Relaxed structures: amorphous Zr89Ba11 oxide

A learned potential made each cell by melting and quenching, and DFT then relaxed it at 0 K.

A cell of the glass, with its volume free (Ba4O66Zr31), relaxed in r2SCAN+rVV10:
101
Lattice="11.1113 0 0 0 11.1113 0 0 0 11.1113" pbc="T T T"
Ba 5.992 9.129 0.146
Zr 9.375 0.266 0.244
O 4.828 3.066 0.322
O 2.366 9.487 0.305
O 2.558 1.416 0.431
O 5.175 6.255 0.508
O 9.484 7.373 0.512
O 0.768 4.031 0.684
O 6.679 0.995 0.795
O 9.245 2.311 1.011
Zr 0.799 8.523 1.158
Zr 0.621 2.076 1.288
O 7.191 3.973 1.402
O 0.951 6.559 1.435
O 9.825 5.159 1.75
O 8.397 10.582 1.86
O 10.923 0.311 2.075
Zr 3.896 2.976 2.11
Zr 6.139 5.58 2.135
O 7.162 7.517 2.209
Zr 8.803 3.47 2.595
O 2.829 4.911 2.614
Zr 9.168 6.943 2.605
Zr 0.833 4.888 2.694
Zr 6.668 0.493 2.763
O 2.051 2.271 2.822
O 10.372 8.688 2.812
O 5.54 9.837 2.779
O 4.937 1.509 2.92
O 1.777 8.679 2.92
O 10.833 3.106 3.055
Ba 3.088 10.764 3.085
O 5.063 4.25 3.184
O 7.924 5.254 3.49
Zr 9.625 10.563 3.518
O 8.097 1.839 3.707
O 10.855 6.228 3.906
O 5.414 6.589 4.036
Zr 6.602 8.524 3.983
O 7.626 10.308 4.247
Zr 3.569 5.503 4.45
O 8.393 7.608 4.471
Zr 0.736 8.247 4.593
O 10.478 0.839 4.807
Zr 0.962 2.224 4.793
O 1.435 4.293 4.768
O 2.694 1.162 5.075
O 2.323 6.925 5.088
O 10.033 9.461 5.286
Zr 6.988 5.673 5.423
O 6.89 3.648 5.465
O 10.108 3.404 5.69
O 1.449 9.806 5.677
Zr 8.465 2.159 5.84
Zr 10.918 5.298 5.846
O 6.527 7.784 6.032
O 4.085 4.497 6.084
O 10.918 7.292 6.321
O 8.798 5.827 6.385
Zr 8.9 8.134 6.565
O 6.737 1.323 6.694
O 4.096 9.849 6.749
Zr 10.932 10.782 6.694
O 0.965 1.506 6.765
Zr 2.891 0.394 6.978
O 9.293 0.832 7.234
Zr 5.812 3.141 7.23
O 7.663 9.713 7.232
O 3.955 2.112 7.387
O 0.915 4.931 7.439
O 6.309 5.345 7.408
Zr 5.725 9.024 7.574
O 8.14 3.328 7.681
Zr 2.813 4.288 7.791
Ba 1.871 7.903 7.903
O 10.219 9.234 7.92
O 1.297 10.598 8.259
Zr 7.484 0.383 8.435
Zr 8.155 5.212 8.445
O 8.513 7.301 8.541
Ba 10.707 2.705 8.642
O 4.637 3.957 8.831
O 3.199 5.957 8.838
O 5.427 7.677 9.029
O 5.921 10.385 9.008
O 3.422 0.29 9.236
O 6.078 1.98 9.178
O 2.201 3.008 9.205
O 9.788 4.865 9.597
Zr 5.099 5.808 9.641
Zr 9.682 8.501 9.749
Zr 3.936 2.149 9.774
O 8.522 1.493 9.864
O 6.921 4.726 9.964
O 0.371 7.387 10.034
O 8.371 10.021 10.126
Zr 1.716 10.99 10.269
O 0.11 1.177 10.617
Zr 7.085 2.68 10.878
O 10.862 9.835 10.942
Zr 10.805 5.727 11.044

A cell of the glass, with its volume free (Ba4O66Zr31), relaxed in r2SCAN+rVV10:
101
Lattice="11.1361 0 0 0 11.1361 0 0 0 11.1361" pbc="T T T"
O 5.002 4.269 0.115
O 11.127 0.991 0.296
O 5.197 1.665 0.281
O 2.302 2.332 0.301
O 10.107 6.119 0.251
O 4.35 7.163 0.355
O 3.141 10.898 0.42
Zr 2.643 8.934 0.48
O 6.974 8.607 0.619
Zr 0.292 2.9 0.932
O 9.409 3.434 1.012
O 7.415 5.528 0.985
O 1.474 7.295 0.963
Zr 10.75 8.221 1.436
Zr 5.143 10.976 1.374
Zr 3.917 2.906 1.467
O 2.957 4.826 1.473
Zr 5.313 5.694 1.478
O 1.003 9.703 1.641
O 7.104 11.005 1.922
Zr 9.471 5.209 2.023
O 8.841 7.396 1.972
O 4.199 9.197 1.985
O 9.625 9.929 2.341
O 0.349 4.439 2.421
Zr 7.712 9.063 2.631
O 5.27 3.923 2.7
Zr 1.915 6.1 2.651
O 4.539 1.114 2.821
O 0.211 1.941 2.91
O 6.32 7.22 2.949
O 10.98 6.746 3.043
Zr 0.14 11.063 3.02
O 4.097 6.201 3.276
O 2.821 2.881 3.423
Ba 7.043 2.148 3.663
Zr 4.528 8.214 3.748
O 8.634 4.873 3.822
O 2.475 7.977 3.914
O 6.166 9.551 3.949
O 2.039 10.891 3.854
Zr 0.682 3.475 4.386
Zr 3.99 4.409 4.449
O 2.024 5.08 4.426
Zr 7.218 6.258 4.515
O 8.607 8.21 4.516
Zr 3.319 1.226 4.637
O 0.049 8.891 4.632
O 10.548 0.189 4.878
O 6.085 4.741 4.994
Zr 10.303 6.997 5.033
O 4.83 2.423 5.32
Zr 1.92 9.399 5.312
O 10.822 5.068 5.454
O 7.82 10.927 5.509
O 1.806 2.28 5.609
O 4.233 9.308 5.559
O 10.428 2.641 5.822
O 6.218 7.403 5.867
Zr 6.384 9.489 6.025
Zr 9.69 9.811 6.003
O 8.598 6.162 6.157
O 2.705 0.012 6.35
O 7.583 2.723 6.364
Zr 9.201 4.147 6.458
O 3.942 4.726 6.474
Zr 0.502 1.097 6.775
Zr 5.581 3.75 6.885
O 10.522 7.897 6.876
O 0.457 10.134 6.95
Zr 7.744 0.929 7.241
O 2.368 8.485 7.216
O 8.04 8.977 7.215
O 5.764 11.122 7.36
O 9.595 0.341 7.473
O 6.898 5.019 7.73
Zr 7.338 7.035 7.768
Zr 3.833 9.841 7.773
O 5.542 8.599 8.074
O 9.697 4.083 8.323
Zr 0.724 8.509 8.345
O 0.992 1.512 8.603
O 5.065 2.935 8.659
O 3.475 0.331 8.945
O 0.989 6.604 8.94
O 8.967 6.668 9.066
O 7.35 1.324 9.193
Zr 5.284 1.071 9.445
Zr 10.643 5.445 9.515
Ba 3.051 4.924 9.708
O 6.602 6.85 9.732
O 3.485 8.801 9.673
O 1.121 9.762 9.933
Ba 7.324 3.853 10.117
Zr 5.425 8.413 10.209
Zr 1.696 0.611 10.277
O 0.616 4.121 10.459
O 5.723 10.428 10.467
O 9.743 8.677 10.878
Ba 8.81 11.058 10.913
Zr 8.272 7.197 11.014

A cell of the glass, with its volume free (Ba4O66Zr31), relaxed in r2SCAN+rVV10:
101
Lattice="11.2487 0 0 0 11.2487 0 0 0 11.2487" pbc="T T T"
Zr 7.294 4.255 0.013
O 9.726 9.177 0.044
Zr 3.8 3.577 0.189
O 3.362 10.348 0.24
Zr 0.352 4.277 0.526
O 9.246 4.752 0.451
O 4.196 7 0.492
O 1.702 8.154 0.58
Zr 2.266 0.714 0.857
O 2.36 4.914 0.992
O 5.395 4.353 1.342
Zr 8.63 1.289 1.51
O 7.433 8.183 1.502
O 7.421 10.889 1.524
O 3.652 2.023 1.581
Zr 3.326 8.846 1.632
Zr 5.962 6.709 1.731
O 10.495 2.941 1.829
O 7.773 3.086 2.141
O 11.088 5.606 2.185
Ba 10.707 8.216 2.163
O 1.053 0.943 2.322
O 5.102 8.43 2.542
Zr 9.385 4.597 2.582
O 7.544 5.577 2.648
O 3.078 10.665 2.834
Zr 6.808 9.535 3.025
O 9.656 0.695 3.115
O 2.164 8.205 3.217
Zr 6.17 3.887 3.274
Zr 3.238 1.492 3.62
O 5.258 2.128 3.614
Zr 0.095 2.186 3.714
O 5.111 5.639 3.734
O 1.949 3.068 3.792
Ba 2.181 5.646 4.12
O 8.553 9.236 4.053
O 10.204 3.898 4.279
O 5.897 10.78 4.428
Zr 1.912 9.731 4.541
O 11.149 9.552 4.572
O 6.342 8.085 4.735
O 1.73 0.585 4.788
Zr 9.655 11.086 4.948
O 6.874 3.399 5.114
O 10.633 1.456 5.475
O 3.943 1.497 5.607
Zr 5.992 1.561 5.559
Zr 8.217 7.949 5.731
O 7.948 0.658 5.759
Zr 5.43 6.224 5.752
O 3.468 10.087 5.895
O 7.427 6.099 6.042
Zr 5.417 9.516 6.02
O 1.649 7.889 6.086
O 3.902 4.904 6.21
O 4.271 7.756 6.256
Ba 8.892 3.84 6.498
O 9.919 7.086 6.487
O 9.418 9.847 6.634
Zr 2.505 0.639 6.745
Zr 11.133 8.69 6.772
O 1.186 10.287 6.779
O 7.132 8.995 7.029
O 5.804 0.094 7.128
O 5.499 2.774 7.511
Zr 2.874 8.735 7.599
Zr 7.799 10.892 7.651
O 2.218 2.351 7.808
Zr 4.279 4.331 8.079
O 5.448 5.961 8.123
O 7.967 1.659 8.22
O 4.871 9.048 8.345
O 2.976 10.725 8.445
O 10.684 1 8.706
O 0.099 8.754 8.775
O 3.096 7.441 9.151
Zr 6.113 1.952 9.278
O 8.823 10.378 9.3
Zr 1.088 1.96 9.383
O 8.204 4.043 9.385
Ba 9.456 6.517 9.513
O 7.394 8.071 9.565
Zr 9.245 2.202 9.701
O 3.09 4.657 9.72
Zr 5.472 7.408 9.674
O 6.509 11.122 9.665
Zr 4.514 10.566 9.81
O 10.945 3.368 9.864
Zr 10.716 10.319 9.959
O 4.271 1.396 10.091
O 5.467 3.725 10.07
O 1.131 0.179 10.472
O 0.433 5.891 10.588
Zr 2.314 6.546 10.797
O 5.521 9.096 10.948
Zr 7.607 9.55 10.897
O 7.516 2.131 10.966
O 6.598 6.153 11.046
O 9.773 0.849 11.212
O 1.79 2.631 11.202

A cell of the glass, with its volume free (Ba4O66Zr31), relaxed in r2SCAN+rVV10:
101
Lattice="11.0923 0 0 0 11.0923 0 0 0 11.0923" pbc="T T T"
Ba 0.43 3.046 0.339
Zr 2.749 6.074 0.262
Zr 5.076 8.885 0.404
O 9.696 9.776 0.385
O 9.3 7.201 0.513
Zr 2.847 0.499 0.726
Zr 11.044 7.961 0.838
O 2.957 9.355 0.761
O 8.659 2.784 1
O 7.083 8.749 0.955
Zr 4.46 3.535 1.095
Ba 7.782 5.297 1.089
O 2.429 4.435 1.532
Zr 8.171 10.284 1.632
O 1.349 1.223 1.81
O 4.635 5.666 1.75
O 1.736 7.06 1.844
O 0.63 9.428 2.124
O 3.851 1.946 2.194
O 6.136 3.483 2.278
O 6.542 0.29 2.467
Zr 7.503 2.131 2.513
O 4.758 8.582 2.491
Zr 2.52 8.81 2.8
O 9.274 0.556 2.92
O 7.176 6.786 2.96
O 3.14 10.796 3.03
O 0.589 3.304 3.136
O 9.098 8.988 3.094
Zr 5.187 6.767 3.322
Zr 1.73 5.267 3.426
Zr 2.275 1.919 3.486
Zr 10.677 10.177 3.698
Zr 5.099 10.519 3.729
O 10.992 5.814 3.903
O 3.12 6.981 3.969
O 8.347 2.874 4.127
O 0.447 0.861 4.364
Zr 10.28 2.527 4.379
O 2.847 3.801 4.371
Zr 7.941 7.9 4.464
O 1.308 8.99 4.523
O 6.681 9.504 4.484
O 5.216 0.847 5.059
O 4.119 9.131 5.126
O 6.066 6.958 5.159
O 2.408 1.564 5.567
O 9.522 7.324 5.586
O 0.173 3.722 5.723
O 1.826 5.777 5.725
O 10.155 10.138 5.671
Zr 2.417 7.851 5.824
Zr 10.786 5.797 5.94
Ba 7.672 0.459 6.085
O 9.9 1.71 6.351
Zr 0.738 0.504 6.501
Zr 2.325 3.641 6.457
Zr 5.693 8.459 6.527
O 7.785 8.779 6.563
Zr 4.022 0.63 6.704
O 9.066 4.739 6.784
O 2.416 10.439 6.842
O 4.101 2.629 7.021
O 0.582 7.6 7.122
Zr 9.76 8.778 7.218
O 3.807 7.672 7.328
O 5.56 10.361 7.367
O 1.068 2.225 7.666
Zr 10.216 3.178 7.766
O 6.182 6.904 7.776
O 3.28 4.644 7.956
O 0.335 4.835 8.02
O 0.068 10.337 8.012
Zr 7.671 5.484 8.23
O 7.12 1.442 8.49
O 5.9 4.464 8.472
O 9.364 7.055 8.554
Zr 4.472 6.137 8.709
O 4.296 0.899 8.779
O 8.866 9.681 8.887
Zr 4.425 3.031 9.059
Zr 0.365 6.526 9.101
Ba 2.558 9.37 9.13
O 8.76 3.974 9.262
O 2.353 6.657 9.353
Zr 6.042 11.045 9.369
O 9.926 1.672 9.456
O 6.243 9.054 9.699
Zr 10.485 10.82 9.847
O 7.272 6.394 10.023
O 0.302 8.472 10.045
Zr 7.919 2.29 10.165
Zr 8.145 8.185 10.165
O 4.003 4.723 10.393
O 1.25 0.181 10.481
O 4.361 7.308 10.526
O 5.936 2.83 10.673
O 3.253 2.304 10.779
O 7.657 0.368 10.955
O 0.562 5.886 11.013
O 4.831 10.84 11.058

A cell of the glass, with its volume free (Ba4O66Zr31), relaxed in r2SCAN+rVV10:
101
Lattice="10.98 0 0 0 10.98 0 0 0 10.98" pbc="T T T"
O 1.117 7.274 0.047
Zr 8.008 8.825 0.025
O 9.941 8.414 0.339
Zr 0.774 9.411 0.262
Zr 1.951 3.52 0.452
O 6.893 2.417 0.572
Zr 7.403 4.503 0.729
Ba 4.524 8.852 0.662
O 0.433 5.022 0.801
O 5.04 4.127 0.867
O 8.084 10.83 0.886
Zr 4.869 1.872 1.052
O 8.902 5.941 1.354
Zr 9.759 1.373 1.63
O 10.974 10.792 1.587
O 5.235 0.028 1.849
O 2.98 2.191 1.847
O 6.982 8.63 1.769
O 1.951 8.866 1.821
O 0.401 2.752 1.958
O 8.805 3.343 1.962
O 4.006 6.711 1.997
Zr 1.93 6.762 1.995
O 2.448 4.655 2.372
Zr 10.3 4.67 2.458
O 6.722 4.878 2.694
Zr 7.061 10.495 2.666
Zr 4.607 4.995 2.847
O 5.655 2.394 2.963
O 0.094 6.544 3.02
O 8.344 1.14 3.174
Zr 1.904 2.8 3.605
Zr 7.511 3.07 3.677
O 2.234 7.335 4.046
Ba 0.215 9.445 3.987
O 8.298 9.62 4.138
O 0.504 4.295 4.188
O 3.786 3.581 4.251
O 8.95 4.49 4.295
Ba 7.728 6.915 4.305
O 2.813 1.068 4.516
O 6.123 0.121 4.553
O 0.16 1.84 4.555
Zr 4.749 1.652 4.692
O 4.94 5.896 4.718
Zr 0.986 6.138 5.02
O 6.232 3.424 5.264
O 8.362 2.159 5.537
Zr 8.057 0.043 5.612
O 10.531 7.394 5.592
Ba 3.939 8.358 5.559
Zr 10.065 3.395 5.673
O 2.034 3.083 5.986
Zr 4.308 4.485 6.137
Zr 1.254 1.119 6.168
O 1.715 10.138 6.209
O 10.132 0.097 6.328
O 2.561 5.582 6.415
O 4.631 2.294 6.608
O 10.957 5.049 6.594
O 8.05 6.585 6.864
O 8.074 9.626 7.031
O 6.541 0.711 7.184
Zr 7.044 2.923 7.176
O 5.842 8.134 7.227
O 0.034 2.501 7.359
O 8.785 3.955 7.454
O 5.879 4.863 7.523
Zr 9.921 6.75 7.456
O 2.404 7.992 7.641
Zr 1.556 4.017 7.719
O 2.35 1.112 7.984
O 4.233 10.367 7.956
O 10.596 8.544 8.07
O 3.519 3.835 8.169
Zr 6.268 9.825 8.189
Zr 2.202 9.939 8.207
Zr 9.787 10.301 8.164
O 8.56 1.616 8.398
Zr 6.689 6.654 8.392
Zr 4.322 1.492 8.498
O 0.482 5.903 8.887
O 6.079 2.728 9.024
Zr 9.88 3.035 9.118
O 4.374 6.504 9.138
Zr 2.387 6.94 9.315
O 8.689 7.053 9.384
O 0.481 10.575 9.428
O 8.139 10.228 9.459
O 0.909 3.234 9.66
Zr 4.695 4.546 9.764
O 6.409 8.383 9.777
O 5.573 0.321 9.958
O 2.544 8.996 10.026
Zr 7.455 1.18 10.075
O 6.544 5.453 10.156
O 3.692 2.41 10.338
O 9.096 4.455 10.267
O 2.801 5.117 10.523
O 9.499 1.75 10.687
Zr 10.181 6.31 10.68
